Relaxed structures: Pm-3m ScPt3(100) on Pm-3m SrZrO3(100)

1 cell of ScPt3(100) on 1 of SrZrO3(100), with [001] along [010]; the film is strained by +4.2% and +4.2% in the plane and −4.2% along its normal. The learned potential PET-MAD placed the film on the substrate, for up to three pairs of terminations. DFT then relaxed up to 6 Å on each side of the interface, with the rest of the substrate held and the rest of the film rigid, and the same atoms of each slab alone.

The interface (15 O, 9 Pt, 3 Sc, 5 Sr and 5 Zr atoms), relaxed in r2SCAN+rVV10:
37
Lattice="4.1398 0 0 0 4.1398 0 0 0 43.2" pbc="T T F"
O 0.002 2.064 6.522
Zr 2.068 2.065 6.508
O 2.075 4.136 6.521
Sr 4.132 4.134 8.342
O 2.075 2.068 8.462
O 0.004 2.07 10.548
Zr 2.071 2.069 10.553
O 2.084 4.139 10.55
Sr 0 0 12.599
O 2.07 2.07 12.599
O 2.07 0 14.669
O 0 2.07 14.669
Zr 2.07 2.07 14.669
Sr 0 0 16.739
O 2.07 2.07 16.739
O 2.07 0 18.809
O 0 2.07 18.809
Zr 2.07 2.07 18.809
Sr 4.134 0.005 20.843
O 2.08 2.062 20.875
O 0.007 2.061 22.907
O 2.077 4.134 22.907
Zr 2.075 2.066 22.958
Sr 0.006 4.136 24.733
O 2.084 2.06 25.052
Sc 2.086 2.06 27.106
Pt 0.02 4.128 27.521
Pt 0.021 2.058 29.193
Pt 2.091 4.128 29.193
Sc 2.091 2.058 31.113
Pt 0.022 4.128 31.094
Pt 0.021 2.057 32.973
Pt 2.092 4.128 32.973
Sc 2.095 2.058 34.922
Pt 0.021 4.125 34.852
Pt 0.023 2.055 36.657
Pt 2.092 4.129 36.657

The strained slab of Pm-3m ScPt3(100) alone (9 Pt and 3 Sc atoms), relaxed in r2SCAN+rVV10:
12
Lattice="4.1398 0 0 0 4.1398 0 0 0 22.4" pbc="T T F"
Sc 2.111 2.053 6.59
Pt 0.041 4.122 6.606
Pt 0.041 2.053 8.394
Pt 2.111 4.123 8.394
Sc 2.111 2.053 10.337
Pt 0.041 4.123 10.301
Pt 0.04 2.052 12.185
Pt 2.111 4.124 12.185
Sc 2.114 2.054 14.135
Pt 0.04 4.121 14.064
Pt 0.042 2.051 15.869
Pt 2.111 4.124 15.869

The interface (15 O, 9 Pt, 3 Sc, 5 Sr and 5 Zr atoms), relaxed in r2SCAN+rVV10:
37
Lattice="4.1398 0 0 0 4.1398 0 0 0 43.2" pbc="T T F"
O 2.052 2.053 6.524
Sr 0.012 0.011 6.835
Zr 2.069 2.069 8.549
O 4.137 2.063 8.606
O 2.067 4.137 8.605
O 2.069 2.069 10.681
Sr 0 4.137 10.741
O 2.07 0 12.736
O 0 2.07 12.736
Zr 2.07 2.07 12.736
Sr 0 0 14.806
O 2.07 2.07 14.806
O 2.07 0 16.876
O 0 2.07 16.876
Zr 2.07 2.07 16.876
Sr 0 0 18.946
O 2.07 2.07 18.946
O 2.105 0.006 20.978
O 0.011 2.088 21.04
Zr 2.07 2.073 21.008
O 2.11 2.08 23.082
Sr 4.083 4.128 23.11
O 2.048 0.009 24.887
Zr 2.052 2.078 25.116
O 4.126 2.095 25.273
Pt 2.056 0.027 27.229
Sc 4.124 2.093 27.423
Pt 4.125 0.022 29.184
Pt 2.055 2.091 29.164
Pt 2.055 0.02 31.101
Sc 4.125 2.091 31.124
Pt 4.125 0.022 32.974
Pt 2.054 2.091 32.973
Pt 2.054 0.019 34.852
Sc 4.128 2.092 34.923
Pt 4.125 0.023 36.658
Pt 2.056 2.089 36.658

The interface (15 O, 9 Pt, 3 Sc, 5 Sr and 5 Zr atoms), relaxed in r2SCAN+rVV10:
37
Lattice="4.1398 0 0 0 4.1398 0 0 0 43.2" pbc="T T F"
O 2.052 2.053 6.55
Sr 0.012 0.011 6.861
Zr 2.069 2.069 8.575
O 4.137 2.063 8.632
O 2.067 4.137 8.632
O 2.069 2.069 10.707
Sr 0 4.137 10.768
O 2.07 0 12.763
O 0 2.07 12.763
Zr 2.07 2.07 12.763
Sr 0 0 14.833
O 2.07 2.07 14.833
O 2.07 0 16.903
O 0 2.07 16.903
Zr 2.07 2.07 16.903
Sr 0 0 18.973
O 2.07 2.07 18.973
O 0.002 2.066 21.03
Zr 2.071 2.069 21.033
O 2.078 4.138 21.03
Sr 4.133 0 23.122
O 2.073 2.067 23.105
O 0 2.066 24.958
O 2.07 4.137 24.958
Zr 2.068 2.067 25.13
Pt 4.134 2.064 27.258
Pt 2.065 4.134 27.258
Sc 4.136 4.134 29.069
Pt 2.07 2.066 29.192
Pt 0 2.065 31.017
Pt 2.067 4.136 31.017
Pt 2.071 2.067 32.889
Sc 4.135 4.135 32.88
Pt 0.003 2.066 34.814
Pt 2.069 4.137 34.814
Pt 2.071 2.064 36.639
Sc 4.139 4.136 36.678

The strained slab of Pm-3m ScPt3(100) alone (9 Pt and 3 Sc atoms), relaxed in r2SCAN+rVV10:
12
Lattice="4.1398 0 0 0 4.1398 0 0 0 22.4" pbc="T T F"
Pt 4.136 2.06 6.546
Pt 2.066 4.129 6.546
Pt 2.067 2.059 8.345
Sc 4.135 4.13 8.262
Pt 4.137 2.059 10.205
Pt 2.066 4.129 10.205
Pt 2.069 2.059 12.081
Sc 4.133 4.128 12.071
Pt 0.001 2.059 14.005
Pt 2.066 4.13 14.005
Pt 2.068 2.058 15.83
Sc 4.137 4.129 15.869
